Relaxed surfaces of PdInSn (F-43m)

Miller indices refer to the conventional cell with roughly a = 6.4 Å. A slab's termination, or an adsorbate's site, needn't be the most stable one. Unless it was free, the lattice is the bulk crystal's, which may come from another functional.

A (111) slab (2 In, 2 Pd and 2 Sn atoms), relaxed in RPBE with the first 3 atoms held:
6
Lattice="4.65 0 0 -2.325 4.027 0 0 0 20.035" pbc="T T F"
In 2.325 1.342 5.876
Pd 0 0 6.869
Sn 0 2.685 7.818
In 0 0 9.671
Pd 0 2.685 10.599
Sn 2.325 1.342 11.485

A (111) slab with C added as an adsorbate (1 C, 6 In, 6 Pd and 6 Sn atoms), relaxed in RPBE with the first 9 atoms held:
19
Lattice="0 8.054 0 -6.975 4.027 0 0 0 20.035" pbc="T T F"
In -2.325 1.342 5.876
In -4.65 5.369 5.876
In 0 5.369 5.876
Pd 0 0 6.869
Pd -2.325 4.027 6.869
Pd -4.65 8.054 6.869
Sn -4.65 2.685 7.818
Sn 0 2.685 7.818
Sn -2.325 6.712 7.818
In -2.355 3.993 9.69
In 0 7.906 9.679
In -4.62 8.02 9.69
Pd 0 2.863 10.569
Pd -2.404 6.63 10.634
Pd -4.571 10.656 10.634
Sn 0 5.418 11.581
C 0 1.171 11.684
Sn -4.78 5.102 11.93
Sn -2.195 9.129 11.93

A (111) slab (6 In, 6 Pd and 6 Sn atoms), relaxed in RPBE with the first 9 atoms held:
18
Lattice="0 8.054 0 -6.975 4.027 0 0 0 20.035" pbc="T T F"
Sn -2.325 1.342 6.002
Sn -4.65 5.369 6.002
Sn 0 5.369 6.002
Pd -4.65 2.685 6.869
Pd 0 2.685 6.869
Pd -2.325 6.712 6.869
In 0 0 7.818
In -2.325 4.027 7.818
In -4.65 8.054 7.818
Sn -4.65 2.685 9.687
Sn -0.001 2.685 9.687
Sn -2.326 6.712 9.687
Pd -0.001 0 10.621
Pd -2.325 4.027 10.621
Pd -4.65 8.054 10.621
In -2.326 1.343 11.58
In -4.651 5.369 11.578
In 0 5.37 11.578

A (111) slab with CH3 added as an adsorbate (1 C, 3 H, 6 In, 6 Pd and 6 Sn atoms), relaxed in RPBE with the first 9 atoms held:
22
Lattice="0 8.054 0 -6.975 4.027 0 0 0 20.035" pbc="T T F"
In -2.325 1.342 5.876
In -4.65 5.369 5.876
In 0 5.369 5.876
Pd 0 0 6.869
Pd -2.325 4.027 6.869
Pd -4.65 8.054 6.869
Sn -4.65 2.685 7.818
Sn 0 2.685 7.818
Sn -2.325 6.712 7.818
In 0 0 9.72
In -2.325 4.027 9.72
In -4.65 8.054 9.72
Pd -0.009 2.69 10.598
Pd -2.315 6.717 10.598
Pd -4.65 10.728 10.598
Sn -2.325 1.342 11.49
Sn -4.65 5.369 11.497
Sn 0 5.369 11.49
C -4.65 5.369 13.721
H -3.774 4.813 14.075
H -5.57 4.888 14.075
H -4.607 6.406 14.075

A (111) slab with CH3 added as an adsorbate (1 C, 3 H, 6 In, 6 Pd and 6 Sn atoms), relaxed in RPBE with the first 9 atoms held:
22
Lattice="0 8.054 0 -6.975 4.027 0 0 0 20.035" pbc="T T F"
Sn -2.325 1.342 6.002
Sn -4.65 5.369 6.002
Sn 0 5.369 6.002
Pd -4.65 2.685 6.869
Pd 0 2.685 6.869
Pd -2.325 6.712 6.869
In 0 0 7.818
In -2.325 4.027 7.818
In -4.65 8.054 7.818
Sn -4.655 2.715 9.729
Sn -6.955 6.7 9.727
Sn -2.354 6.701 9.729
Pd -2.329 4.029 10.6
Pd -4.655 8.061 10.596
Pd -0.008 8.055 10.596
In -2.33 1.348 11.585
In -0.007 5.371 11.585
In -4.652 5.371 11.673
C -4.702 5.4 13.9
H -5.609 5.923 14.227
H -4.712 4.368 14.273
H -3.814 5.923 14.273
